Relaxed surfaces of Mn6TeO12 (R-3)

Miller indices refer to the conventional cell with roughly a = 8.9 Å, c = 8.4 Å. A slab's termination, or an adsorbate's site, needn't be the most stable one. Unless it was free, the lattice is the bulk crystal's, which may come from another functional.

A (0001) slab (24 Mn, 48 O and 4 Te atoms, net moment 96 μB), relaxed in r2SCAN:
76
Lattice="9.1013 0 0 4.5506 7.8819 0 0 0 24.5589" pbc="T T F"
O 8.418 1.519 7.079
O 12.678 6.531 7.079
O 6.208 7.714 7.079
O 10.129 3.764 7.611
O 7.297 5.11 7.611
O 9.878 6.89 7.611
Mn 8.222 3.304 7.785
Mn 11.23 5.468 7.785
Mn 7.852 6.991 7.785
Te 0 0 8.006
O 3.817 0.998 8.236
O 6.329 2.806 8.236
O 3.507 4.078 8.236
Mn 5.716 0.781 8.374
Mn 2.369 2.541 8.374
Mn 5.567 4.56 8.374
O 7.463 0.12 9.159
O 0.923 1.359 9.159
O 5.266 6.403 9.159
O 8.295 3.813 9.832
O 10.752 5.277 9.832
O 8.256 6.673 9.832
O 5.556 1.066 10.453
O 2.696 2.538 10.453
O 5.401 4.278 10.453
Mn 3.739 0.55 10.815
Mn 6.756 2.963 10.815
Mn 3.157 4.369 10.815
Te 9.101 5.255 10.834
Mn 9.986 1.957 11.037
Mn 5.803 6.138 11.037
Mn 11.515 7.669 11.037
O 1.967 0.001 11.425
O 8.117 1.703 11.425
O 3.568 6.178 11.425
O 9.992 3.912 11.888
O 7.493 5.154 11.888
O 9.818 6.697 11.888
O 3.834 1.185 12.671
O 6.159 2.728 12.671
O 3.66 3.97 12.671
O 7.134 -0.001 13.134
O 0.983 1.704 13.134
O 5.535 6.179 13.134
Mn 2.137 0.212 13.522
Mn 7.849 1.744 13.522
Mn 3.666 5.925 13.522
Te 4.551 2.627 13.725
Mn 10.495 3.513 13.744
Mn 6.896 4.919 13.744
Mn 9.913 7.332 13.744
O 8.251 3.603 14.106
O 10.956 5.344 14.106
O 8.096 6.816 14.106
O 5.396 1.209 14.726
O 2.899 2.605 14.726
O 5.357 4.068 14.726
O 8.386 1.479 15.4
O 12.729 6.523 15.4
O 6.189 7.762 15.4
Mn 8.085 3.322 16.185
Mn 11.283 5.341 16.185
Mn 7.936 7.101 16.185
O 10.145 3.804 16.323
O 7.323 5.076 16.323
O 9.835 6.884 16.323
Te 0 0 16.553
Mn 5.8 0.891 16.774
Mn 2.422 2.413 16.774
Mn 5.43 4.578 16.774
O 3.773 0.992 16.948
O 6.355 2.772 16.948
O 3.523 4.118 16.948
O 7.444 0.168 17.48
O 0.974 1.351 17.48
O 5.234 6.363 17.48

A (01-12) slab (18 Mn, 36 O and 3 Te atoms, net moment 72 μB), relaxed in r2SCAN:
57
Lattice="5.9218 0 0 0 9.1013 0 0 0 25.7718" pbc="T T F"
O 3.627 3.286 7.361
O 1.635 5.187 7.706
Mn 3.502 5.011 7.976
Mn 2.876 2.019 8.382
O 0.847 2.636 8.453
O 3.415 6.861 8.643
O 1.864 0.394 8.662
O 5.146 5.116 8.882
Mn 1.718 7.607 9.042
O 5.784 8.178 9.141
Mn 0.085 0.966 9.195
Te 0.9 4.39 9.253
O 4.205 1.474 9.617
O 2.741 3.905 9.735
Mn 4.655 7.041 10.126
O 1.231 6.108 10.199
O 0.15 3.614 10.839
O 2.888 8.077 10.879
Mn 2.753 0.798 11.237
Mn 3.909 3.817 11.204
O 0.802 0.816 11.306
O 3.957 5.695 11.416
Mn 2.061 6.737 11.913
O 5.535 7.521 11.894
O 2.609 2.581 11.996
O 4.245 0.831 12.513
Mn 0.87 3.218 12.574
O 1.104 5.399 12.844
Te 0 0 12.886
O 4.818 3.702 12.928
Mn 5.052 5.883 13.198
O 1.676 8.27 13.259
O 3.313 6.52 13.776
O 0.387 1.581 13.878
Mn 3.861 2.364 13.859
O 1.965 3.407 14.356
Mn 3.169 8.304 14.535
O 5.12 8.286 14.466
Mn 2.013 5.284 14.568
O 3.034 1.024 14.893
O 5.772 5.487 14.932
Mn 1.267 2.06 15.645
O 4.69 2.993 15.573
O 3.18 5.197 16.037
O 1.717 7.627 16.155
Te 5.022 4.711 16.519
O 0.138 0.923 16.631
Mn 5.836 8.135 16.577
Mn 4.203 1.494 16.73
O 0.776 3.986 16.89
O 2.507 2.24 17.129
O 4.057 8.708 17.11
O 5.075 6.465 17.319
Mn 3.046 7.083 17.39
Mn 2.42 4.091 17.796
O 4.287 3.915 18.066
O 2.295 5.816 18.411
